Relaxed crystal structures

Sc2ZrS4 (Cmmm), relaxed in r2SCAN+rVV10:
{"group": "Cmmm", "cell": {"a": 7.373, "b": 10.23, "c": 3.64}, "sites": [["Zr", "2a", 0, 0, 0], ["Sc", "4f", 0.25, 0.25, 0.5], ["S", "4h", 0.2499, 0, 0.5], ["S", "4i", 0, 0.2559, 0]]}

Sc6Zr2S9 (P-31m), relaxed in r2SCAN+rVV10:
{"group": "P-31m", "cell": {"a": 6.339, "c": 8.952}, "sites": [["Zr", "2c", "1/3", "2/3", 0], ["Sc", "6k", 0.3323, 0, 0.3254], ["S", "6k", 0.6749, 0, 0.1654], ["S", "1b", 0, 0, 0.5], ["S", "2d", "1/3", "2/3", 0.5]]}

Sc7Zr2S11 (P-1), relaxed in r2SCAN+rVV10:
{"group": "P-1", "cell": {"a": 6.33, "b": 6.343, "c": 9.682, "alpha": 83.74, "beta": 90.01, "gamma": 99.76}, "sites": [["Sc", "1a", 0, 0, 0], ["Sc", "2i", 0.4461, 0.7148, 0.0928], ["Sc", "2i", 0.368, 0.181, 0.2765], ["Sc", "2i", 0.8123, 0.9102, 0.3647], ["Zr", "2i", 0.2893, 0.6481, 0.4551], ["S", "2i", 0.2328, 0.3556, 0.0479], ["S", "2i", 0.6784, 0.0864, 0.1348], ["S", "2i", 0.1326, 0.8186, 0.2268], ["S", "2i", 0.6031, 0.5447, 0.3116], ["S", "2i", 0.0495, 0.2737, 0.4089], ["S", "1f", 0.5, 0, 0.5]]}

Sc8Zr3S13 (P-1), relaxed in r2SCAN+rVV10:
{"group": "P-1", "cell": {"a": 6.308, "b": 6.336, "c": 11.58, "alpha": 100.44, "beta": 89.91, "gamma": 99.52}, "sites": [["Zr", "1a", 0, 0, 0], ["Zr", "2i", 0.4676, 0.7819, 0.0732], ["Sc", "2i", 0.9201, 0.5299, 0.1521], ["Sc", "2i", 0.8477, 0.0818, 0.304], ["Sc", "2i", 0.3091, 0.8459, 0.3805], ["Sc", "2i", 0.7652, 0.6153, 0.4615], ["S", "2i", 0.2309, 0.3878, 0.0427], ["S", "2i", 0.6829, 0.1641, 0.1227], ["S", "2i", 0.1519, 0.924, 0.1925], ["S", "2i", 0.6187, 0.6924, 0.2686], ["S", "2i", 0.0814, 0.4633, 0.3467], ["S", "2i", 0.5414, 0.229, 0.4233], ["S", "1b", 0, 0, 0.5]]}

Sc7Zr3S12 (P-3), relaxed in r2SCAN+rVV10:
{"group": "P-3", "cell": {"a": 6.246, "c": 12.56}, "sites": [["Zr", "1a", 0, 0, 0], ["Zr", "2d", "1/3", "2/3", 0.9975], ["Sc", "2c", 0, 0, 0.2527], ["Sc", "2d", "1/3", "2/3", 0.2519], ["Sc", "1b", 0, 0, 0.5], ["Sc", "2d", "1/3", "2/3", 0.5064], ["S", "6g", 0.331, -0.0032, 0.1281], ["S", "6g", 0.664, -0.0077, 0.377]]}

Sc5S6 (P-31c), relaxed in r2SCAN+rVV10:
{"group": "P-31c", "cell": {"a": 6.327, "c": 12.34}, "sites": [["Sc", "2a", 0, 0, 0.25], ["Sc", "2b", 0, 0, 0], ["Sc", "2c", "1/3", "2/3", 0.25], ["Sc", "4f", "1/3", "2/3", 0.5076], ["S", "12i", 0.0104, 0.3365, 0.1233]]}

Sc7Zr2S11 (P-1), relaxed in r2SCAN:
{"group": "P-1", "cell": {"a": 6.34, "b": 6.347, "c": 9.696, "alpha": 83.76, "beta": 90.11, "gamma": 99.54}, "sites": [["Sc", "1a", 0, 0, 0], ["Zr", "2i", 0.4577, 0.7337, 0.0872], ["Sc", "2i", 0.9041, 0.4482, 0.1803], ["Sc", "2i", 0.8138, 0.9136, 0.363], ["Sc", "2i", 0.2815, 0.6406, 0.4531], ["S", "2i", 0.2228, 0.3598, 0.0492], ["S", "2i", 0.6784, 0.0928, 0.1412], ["S", "2i", 0.1312, 0.8168, 0.2275], ["S", "2i", 0.5928, 0.544, 0.3178], ["S", "2i", 0.0451, 0.2754, 0.4117], ["S", "1f", 0.5, 0, 0.5]]}

Sc7Zr2S11 (C2/m), relaxed in r2SCAN+rVV10:
{"group": "C2/m", "cell": {"a": 6.249, "b": 10.837, "c": 33.57, "beta": 89.93}, "sites": [["Zr", "4i", 0.3306, 0, 0.0502], ["Zr", "8j", 0.3348, 0.3319, 0.0505], ["Sc", "8j", 0.6663, 0.3336, 0.1405], ["Sc", "4i", -0.0017, 0, 0.2315], ["Sc", "8j", -0.0011, 0.3357, 0.2314], ["Sc", "8j", 0.331, 0.3358, 0.3221], ["Sc", "8j", 0.6674, 0.3358, 0.4088], ["Sc", "2c", 0, 0, 0.5], ["Sc", "4h", 0, 0.3356, 0.5], ["S", "2a", 0, 0, 0], ["S", "4g", 0, 0.3331, 0], ["S", "4i", -0.0063, 0, 0.0971], ["S", "8j", 0.0028, 0.3365, 0.0972], ["S", "4i", 0.3331, 0, 0.1855], ["S", "8j", 0.3325, 0.3335, 0.1861], ["S", "4i", 0.6617, 0, 0.2766], ["S", "8j", 0.6654, 0.3335, 0.276], ["S", "4i", -0.0008, 0, 0.3655], ["S", "8j", -0.0007, 0.3304, 0.3655], ["S", "4i", 0.3359, 0, 0.4546], ["S", "8j", 0.3335, 0.3333, 0.4551]]}
